Relaxed structures from a DFT study of Cu on Ga's site at the As core of the 90° Shockley partial in GaAs (F-43m)

They can include metastable forms and reference structures, such as a clean host or a free molecule. Learned potentials proposed many of the starting structures, and made any amorphous part.

The defect in the dipole's cell (As288CuGa287, charge -1, net moment 1 μB), relaxed in r2SCAN:
576
Lattice="19.6274 -19.6999 0.0151 21.968 19.6999 -0.0305 0 0 16.0337" pbc="T T T"
Ga 22.72 -15.994 0.009
As 15.679 -13.531 0.009
As 22.623 -13.538 0.006
Ga 17.997 -12.711 0.009
As 10.982 -10.249 0.018
As 17.968 -10.249 0.007
Ga 20.287 -9.434 0.005
As 20.322 -6.975 0.005
As 27.204 -6.987 0.001
Ga 22.64 -6.152 0.003
Ga 29.507 -6.183 0.021
Ga 8.597 -6.118 0.015
As 36.216 -3.788 -0.007
As 8.505 -3.657 0.015
As 22.758 -3.694 0
As 29.567 -3.736 0.023
Ga 3.809 -2.867 0.013
Ga 18.189 -2.868 0.001
Ga 25.079 -2.862 -0.003
As 18.53 -0.423 0
Ga 1.105 0.417 0.018
As 35.439 2.835 0.011
As 21.149 2.869 -0.004
As 14.36 3.001 -0.007
Ga 23.487 3.7 -0.003
Ga 37.743 3.707 -0.016
Ga 16.646 3.753 0
As 30.61 6.098 0.026
As 16.713 6.188 0.007
As 23.59 6.158 -0.002
Ga 19.009 6.992 -0.001
Ga 25.925 6.966 0.004
Ga 32.939 6.958 0.001
As 12.133 9.416 -0.01
As 19.024 9.438 0.003
As 25.952 9.432 -0.003
Ga 14.427 10.219 0.03
Ga 21.323 10.264 -0.006
Ga 28.278 10.257 0.008
As 21.28 12.719 -0.01
As 28.248 12.725 -0.008
Ga 16.681 13.474 -0.008
Ga 23.583 13.541 -0.013
As 23.472 15.998 -0.023
Ga 18.837 16.802 -0.02
As 3.452 -0.415 0.072
Ga 7.903 0.408 0.062
Ga 30.644 3.598 0.132
As 14.396 12.657 0.076
Ga 31.866 -2.923 0.216
Ga 13.891 0.618 0.261
As 32.329 -0.538 0.795
Ga 11.639 0.612 1.311
As 34.694 -0.603 1.724
Ga 12.177 -6.052 1.943
As 12.239 -3.567 1.854
Ga 24.333 0.416 1.935
As 10.969 2.933 1.899
Ga 8.704 7.017 1.948
As 16.977 -16.817 2.008
Ga 19.278 -15.987 2.014
As 19.167 -13.534 2.011
As 26.046 -13.502 1.989
Ga 14.47 -12.737 2.013
Ga 21.471 -12.715 2.009
As 14.47 -10.254 2.007
As 21.436 -10.262 2.006
As 28.308 -10.253 1.991
Ga 30.616 -9.493 2.004
Ga 9.818 -9.391 2.027
Ga 16.801 -9.43 2.013
Ga 23.737 -9.434 2.007
As 30.604 -7.069 2.011
As 16.84 -6.961 2.018
As 23.765 -6.986 2.005
As 9.828 -6.896 2.014
Ga 19.177 -6.151 2.012
Ga 26.068 -6.175 2.001
As 5.024 -3.671 2.025
As 19.304 -3.691 2.017
As 26.156 -3.729 1.996
Ga 35.08 -3.01 2.008
Ga 21.643 -2.858 2.002
Ga 28.444 -2.897 2.008
Ga 14.681 -2.811 1.979
As 28.893 -0.504 1.961
As 21.97 -0.411 1.985
Ga 17.497 0.417 2.029
Ga 39.263 0.428 1.971
As 4.237 2.874 1.998
As 17.72 2.872 2.004
As 24.652 2.866 1.987
Ga 27.04 3.65 1.997
Ga 34.099 3.583 2.006
Ga 20.028 3.698 2.003
Ga 6.49 3.759 1.961
Ga 13.214 3.822 1.972
As 27.101 6.128 1.999
As 34.114 6.088 1.991
As 13.271 6.241 2.003
As 20.133 6.154 2.003
Ga 29.452 6.935 2.038
Ga 15.576 6.99 2.011
Ga 22.444 6.983 2.002
As 15.58 9.425 2.027
As 22.475 9.443 2
As 29.466 9.429 2.011
Ga 17.871 10.245 2.008
Ga 24.792 10.266 2
As 17.828 12.691 2.007
As 24.762 12.729 1.994
Ga 20.112 13.526 1.995
Ga 27.079 13.566 1.999
As 20 15.979 1.983
Ga 22.279 16.816 1.979
As 21.957 19.273 1.981
Ga 32.879 -6.254 2.116
Ga 7.344 -2.795 2.061
As 15.202 -0.399 2.061
Ga 4.643 0.426 2.063
As 31.765 2.672 2.117
As 32.821 -3.826 2.248
As 7.029 -0.341 2.202
Cu 31.023 0.4 2.507
As 11.758 -0.362 3.642
Ga 35.659 0.408 3.847
Ga 11.183 -2.754 3.913
As 38.062 -0.425 3.914
Ga 27.683 0.368 3.865
Ga 9.858 3.806 3.929
As 9.847 6.237 3.945
As 20.437 -16.824 4.015
Ga 22.727 -15.992 4.019
As 15.674 -13.545 4.011
As 22.617 -13.543 4.013
Ga 17.993 -12.721 4.013
Ga 24.908 -12.718 4.008
As 10.982 -10.261 4.024
As 17.97 -10.26 4.012
As 24.866 -10.273 4.008
Ga 27.161 -9.469 3.999
Ga 13.303 -9.388 4.003
Ga 20.287 -9.441 4.011
As 20.325 -6.984 4.01
As 27.161 -7.039 4.006
As 13.323 -6.897 3.982
Ga 29.468 -6.306 4.014
Ga 22.639 -6.154 4.007
Ga 15.679 -6.109 4.02
Ga 8.672 -6.005 4.025
As 29.453 -3.899 3.994
As 36.225 -3.761 4.025
As 22.757 -3.7 4.004
As 15.776 -3.641 4.029
As 8.697 -3.495 4.029
Ga 3.782 -2.879 4.017
Ga 25.074 -2.874 3.995
Ga 18.16 -2.849 4.017
As 3.443 -0.423 4.015
As 25.359 -0.428 3.97
Ga 1.121 0.421 3.993
Ga 20.873 0.419 4.021
As 28.181 2.804 4.014
As 14.29 2.876 3.959
As 21.161 2.87 4.003
As 35.406 2.858 3.978
As 7.574 2.998 3.989
Ga 16.587 3.689 4.003
Ga 23.501 3.695 3.992
Ga 37.736 3.692 3.974
As 16.684 6.143 4.012
As 23.604 6.159 3.999
Ga 32.937 6.941 3.998
Ga 12.138 7.024 4.004
Ga 18.986 6.963 4.005
Ga 25.939 6.977 3.997
As 12.128 9.449 4.01
As 19.012 9.415 4.006
As 25.974 9.452 3.999
Ga 14.436 10.21 4.036
Ga 21.311 10.25 4.004
Ga 28.305 10.296 4.006
As 21.271 12.706 3.999
As 28.307 12.783 3.997
Ga 16.681 13.493 4.017
Ga 23.572 13.53 3.995
As 23.454 15.985 3.985
Ga 18.839 16.825 3.978
As 18.518 -0.405 4.073
Ga 14.057 0.404 4.05
Ga 30.625 3.561 4.072
As 30.605 6.076 4.061
As 14.413 12.638 4.072
Ga 31.641 -2.952 4.262
Ga 8.066 0.61 4.282
As 31.11 -0.558 4.721
Ga 10.311 0.604 5.33
As 28.839 -0.627 5.775
As 34.761 -0.476 5.918
Ga 39.241 0.417 5.922
As 10.944 2.925 5.909
As 16.956 -16.825 6.012
Ga 19.265 -15.998 6.018
As 19.159 -13.542 6.02
As 26.044 -13.502 6.025
Ga 14.501 -12.708 6.014
Ga 21.465 -12.723 6.019
As 21.43 -10.268 6.018
As 28.309 -10.256 6.003
As 14.483 -10.236 6.004
Ga 30.61 -9.474 6.031
Ga 9.818 -9.397 6.026
Ga 16.812 -9.426 6.014
Ga 23.731 -9.443 6.011
As 16.852 -6.964 6.009
As 23.753 -6.995 6.014
As 30.603 -7.048 6.038
As 9.827 -6.902 6.027
Ga 19.185 -6.152 6.013
Ga 26.058 -6.2 6.011
Ga 12.173 -6.054 6.006
As 26.122 -3.759 6.012
As 4.999 -3.7 6.013
As 19.313 -3.696 6.009
As 12.226 -3.564 6.003
Ga 28.422 -3.022 5.986
Ga 21.651 -2.865 6.009
Ga 35.066 -2.934 6.013
Ga 7.306 -2.815 6.012
As 21.986 -0.419 6.016
Ga 4.471 0.419 6.049
Ga 24.314 0.429 5.991
As 4.233 2.88 6.011
As 17.7 2.867 6.012
As 24.635 2.876 6.004
Ga 13.235 3.72 5.972
Ga 20.022 3.687 6.003
Ga 27.005 3.679 5.981
Ga 34.226 3.673 6.026
Ga 6.497 3.759 6.018
As 20.128 6.146 6.008
As 27.088 6.147 6.008
As 34.152 6.144 6.003
As 13.259 6.168 5.992
Ga 8.708 7.008 5.966
Ga 15.557 6.966 6.017
Ga 22.443 6.972 6.002
Ga 29.434 6.958 6.032
As 15.573 9.408 6.036
As 22.472 9.432 6.005
As 29.46 9.443 6.017
Ga 17.869 10.225 6.01
Ga 24.789 10.252 6.002
As 17.835 12.67 6.007
As 24.752 12.713 5.997
Ga 20.113 13.531 6
Ga 27.067 13.543 5.995
As 20.001 15.988 5.985
Ga 22.282 16.825 5.988
As 21.972 19.285 5.963
Ga 32.896 -6.272 6.091
Ga 14.639 -2.783 6.056
As 6.754 -0.403 6.093
Ga 17.328 0.422 6.071
As 31.911 2.803 6.14
As 32.853 -3.845 6.163
As 14.932 -0.332 6.197
Ga 32.5 0.391 6.449
As 10.193 -0.388 7.643
Ga 10.816 -2.778 7.912
As 25.502 -0.422 7.943
Ga 27.905 0.4 7.884
Ga 35.918 0.385 7.872
Ga 9.873 3.775 7.927
As 20.43 -16.825 8.024
Ga 22.72 -15.995 8.025
As 15.677 -13.534 8.024
As 22.623 -13.538 8.023
Ga 17.996 -12.712 8.026
Ga 24.904 -12.677 8.017
As 10.98 -10.256 8.035
As 17.967 -10.25 8.023
As 24.879 -10.235 8.017
Ga 13.311 -9.419 8.012
Ga 20.287 -9.434 8.022
Ga 27.183 -9.432 8.007
As 20.322 -6.975 8.023
As 27.202 -6.988 8.017
As 13.352 -6.943 7.989
Ga 22.641 -6.151 8.02
Ga 29.508 -6.194 8.037
Ga 8.596 -6.119 8.031
Ga 15.701 -6.141 8.017
As 36.221 -3.792 8.001
As 8.503 -3.659 8.032
As 15.828 -3.683 8.012
As 22.761 -3.692 8.019
As 29.562 -3.742 8.03
Ga 3.807 -2.868 8.028
Ga 18.189 -2.868 8.018
Ga 25.084 -2.862 8.01
As 18.531 -0.424 8.018
As 38.221 -0.437 7.962
Ga 1.105 0.416 8.032
Ga 20.857 0.421 8.001
As 28.192 2.845 7.98
As 35.443 2.823 8.014
As 7.629 2.883 7.998
As 21.15 2.87 8.012
As 14.362 3.001 8.009
Ga 23.488 3.7 8.006
Ga 37.75 3.705 8.002
Ga 16.647 3.754 8.016
As 30.603 6.098 8.041
As 9.841 6.207 7.964
As 16.713 6.189 8.022
As 23.59 6.158 8.012
Ga 32.939 6.949 8.009
Ga 12.14 6.985 7.994
Ga 19.009 6.992 8.014
Ga 25.924 6.965 8.013
As 12.133 9.414 8.004
As 19.024 9.438 8.018
As 25.952 9.43 8.013
Ga 14.43 10.212 8.042
Ga 21.323 10.263 8.009
Ga 28.277 10.254 8.022
As 21.28 12.718 8.005
As 28.248 12.723 8.008
Ga 16.684 13.469 8.006
Ga 23.583 13.54 8.003
As 23.472 15.997 7.992
Ga 18.842 16.799 7.994
As 3.45 -0.416 8.088
Ga 7.903 0.406 8.074
Ga 30.599 3.606 8.083
As 14.4 12.648 8.083
Ga 31.876 -3.011 8.232
Ga 13.891 0.62 8.279
As 32.436 -0.627 8.75
Ga 11.64 0.613 9.319
As 34.731 -0.618 9.764
As 12.237 -3.567 9.87
As 10.971 2.933 9.914
As 16.982 -16.818 10.025
Ga 19.283 -15.986 10.03
As 19.169 -13.533 10.027
As 26.046 -13.504 10.006
Ga 14.467 -12.75 10.03
Ga 21.473 -12.713 10.025
As 14.465 -10.264 10.024
As 21.439 -10.259 10.023
As 28.307 -10.257 10.007
Ga 30.616 -9.503 10.02
Ga 9.818 -9.395 10.043
Ga 16.798 -9.435 10.03
Ga 23.741 -9.43 10.024
As 30.606 -7.079 10.027
As 16.838 -6.965 10.035
As 23.769 -6.98 10.023
As 9.828 -6.899 10.031
Ga 19.176 -6.153 10.029
Ga 26.076 -6.17 10.019
Ga 12.176 -6.053 9.959
As 5.023 -3.672 10.04
As 19.303 -3.692 10.034
As 26.167 -3.716 10.016
Ga 35.104 -3.037 10.027
Ga 21.642 -2.858 10.02
Ga 28.475 -2.931 10.032
Ga 14.68 -2.811 9.996
As 28.788 -0.475 9.967
As 21.97 -0.411 10.003
Ga 17.497 0.417 10.047
Ga 24.33 0.422 9.95
Ga 39.27 0.428 9.984
As 4.238 2.873 10.014
As 17.721 2.873 10.021
As 24.645 2.869 10.004
Ga 34.151 3.562 10.022
Ga 20.029 3.698 10.02
Ga 27.025 3.658 10.013
Ga 6.491 3.757 9.976
Ga 13.215 3.822 9.987
As 27.094 6.131 10.016
As 34.1 6.068 10.008
As 13.272 6.24 10.019
As 20.133 6.154 10.019
Ga 8.704 7.013 9.964
Ga 15.578 6.988 10.027
Ga 22.444 6.982 10.018
As 15.581 9.422 10.043
As 22.475 9.442 10.017
As 29.464 9.427 10.028
Ga 17.872 10.242 10.024
Ga 24.792 10.264 10.016
As 17.83 12.689 10.022
As 24.761 12.727 10.011
Ga 20.115 13.524 10.012
Ga 27.079 13.565 10.015
As 20.002 15.977 9.999
Ga 22.281 16.814 9.995
As 21.961 19.272 9.997
Ga 32.891 -6.296 10.134
Ga 7.342 -2.797 10.077
As 15.203 -0.398 10.076
Ga 4.643 0.425 10.077
As 31.707 2.766 10.149
Ga 29.444 6.935 10.053
As 7.028 -0.342 10.216
As 32.851 -3.87 10.259
Ga 31.037 0.384 10.48
As 11.752 -0.359 11.655
Ga 11.182 -2.753 11.928
As 38.081 -0.43 11.93
Ga 27.657 0.394 11.933
Ga 35.692 0.408 11.9
Ga 9.86 3.804 11.944
As 20.439 -16.824 12.032
Ga 22.728 -15.992 12.035
As 15.675 -13.545 12.03
As 22.618 -13.543 12.03
Ga 17.995 -12.72 12.03
Ga 24.908 -12.719 12.024
As 10.981 -10.265 12.041
As 17.97 -10.26 12.029
As 24.866 -10.274 12.025
Ga 27.161 -9.473 12.016
Ga 13.302 -9.391 12.02
Ga 20.288 -9.44 12.028
As 20.327 -6.983 12.027
As 27.159 -7.042 12.024
As 13.322 -6.899 11.998
Ga 29.469 -6.327 12.031
Ga 22.641 -6.152 12.025
Ga 15.678 -6.111 12.036
Ga 8.672 -6.007 12.041
As 29.459 -3.915 12.024
As 22.76 -3.698 12.021
As 15.774 -3.643 12.045
As 8.696 -3.496 12.044
Ga 3.783 -2.88 12.033
Ga 25.079 -2.875 12.018
Ga 18.158 -2.849 12.034
As 3.445 -0.424 12.033
As 25.348 -0.422 11.993
Ga 1.124 0.421 12.009
Ga 20.87 0.42 12.039
As 28.159 2.822 12.044
As 14.29 2.876 11.976
As 21.161 2.871 12.021
As 35.416 2.854 12.01
As 7.574 2.997 12.005
Ga 16.587 3.689 12.019
Ga 23.5 3.697 12.016
Ga 37.748 3.695 11.992
As 16.684 6.143 12.03
As 9.847 6.234 11.962
As 23.602 6.16 12.018
Ga 32.941 6.937 12.024
Ga 12.139 7.02 12.021
Ga 18.986 6.963 12.023
Ga 25.937 6.976 12.021
As 12.129 9.445 12.028
As 19.012 9.415 12.024
As 25.973 9.45 12.017
Ga 21.311 10.249 12.021
Ga 28.304 10.295 12.024
As 21.271 12.705 12.016
As 28.306 12.783 12.013
Ga 16.686 13.484 12.036
Ga 23.573 13.529 12.012
As 23.454 15.985 12.002
Ga 18.847 16.818 11.997
As 36.234 -3.769 12.052
As 18.517 -0.405 12.09
Ga 14.054 0.405 12.065
As 30.599 6.092 12.086
Ga 14.439 10.2 12.057
As 14.42 12.626 12.099
Ga 30.586 3.6 12.158
Ga 31.67 -3.037 12.267
Ga 8.063 0.608 12.295
As 31.158 -0.635 12.796
Ga 10.312 0.604 13.35
As 28.856 -0.62 13.799
As 34.774 -0.48 13.942
Ga 39.248 0.419 13.944
As 10.945 2.925 13.927
As 16.959 -16.824 14.031
Ga 19.268 -15.997 14.034
As 19.16 -13.541 14.037
As 26.044 -13.502 14.042
Ga 14.502 -12.707 14.035
Ga 21.466 -12.722 14.036
As 21.431 -10.267 14.034
As 28.309 -10.257 14.02
As 14.483 -10.236 14.021
Ga 30.611 -9.476 14.048
Ga 9.818 -9.396 14.044
Ga 16.813 -9.425 14.031
Ga 23.732 -9.441 14.028
As 16.852 -6.964 14.026
As 23.755 -6.993 14.031
As 9.827 -6.902 14.042
Ga 19.185 -6.152 14.029
Ga 26.061 -6.197 14.031
Ga 12.173 -6.054 14.022
As 26.129 -3.754 14.031
As 4.999 -3.699 14.03
As 19.312 -3.696 14.025
As 12.226 -3.564 14.018
Ga 28.433 -3.024 14.017
Ga 21.649 -2.865 14.026
Ga 35.068 -2.938 14.036
Ga 7.308 -2.817 14.029
As 21.982 -0.419 14.033
Ga 24.307 0.431 14.022
As 4.233 2.88 14.028
As 17.7 2.867 14.029
As 24.633 2.876 14.028
Ga 13.236 3.72 13.989
Ga 20.021 3.687 14.022
Ga 27.004 3.676 14.04
Ga 6.498 3.759 14.035
As 20.128 6.147 14.026
As 27.087 6.146 14.033
As 34.152 6.146 14.027
As 13.259 6.167 14.01
Ga 8.709 7.007 13.982
Ga 15.558 6.965 14.036
Ga 22.443 6.972 14.022
As 22.472 9.432 14.023
As 29.459 9.447 14.036
Ga 17.869 10.224 14.029
Ga 24.789 10.252 14.021
As 17.836 12.669 14.03
As 24.752 12.714 14.015
Ga 20.114 13.53 14.019
Ga 27.068 13.544 14.012
As 20.002 15.987 14.008
Ga 22.284 16.824 14.006
As 21.977 19.284 13.98
As 30.603 -7.05 14.059
Ga 32.897 -6.275 14.113
Ga 14.638 -2.783 14.072
As 6.758 -0.404 14.112
Ga 4.472 0.421 14.066
Ga 17.326 0.423 14.087
Ga 34.227 3.675 14.056
Ga 29.431 6.964 14.068
As 15.573 9.406 14.059
As 32.855 -3.847 14.205
As 14.929 -0.332 14.212
As 31.909 2.806 14.168
Ga 32.542 0.408 14.531
As 10.194 -0.389 15.665
Ga 10.82 -2.78 15.93
Ga 35.919 0.395 15.902
Ga 9.874 3.775 15.945
As 20.43 -16.825 16.042
Ga 24.904 -12.676 16.034
As 24.879 -10.234 16.034
Ga 13.313 -9.415 16.03
Ga 27.183 -9.431 16.024
As 13.353 -6.94 16.006
Ga 15.702 -6.139 16.033
As 15.828 -3.682 16.028
As 25.505 -0.426 15.958
As 38.221 -0.435 15.979
Ga 20.855 0.421 16.019
Ga 27.923 0.381 15.986
As 28.221 2.833 16.011
As 7.629 2.885 16.017
As 9.841 6.208 15.981
Ga 12.14 6.986 16.012
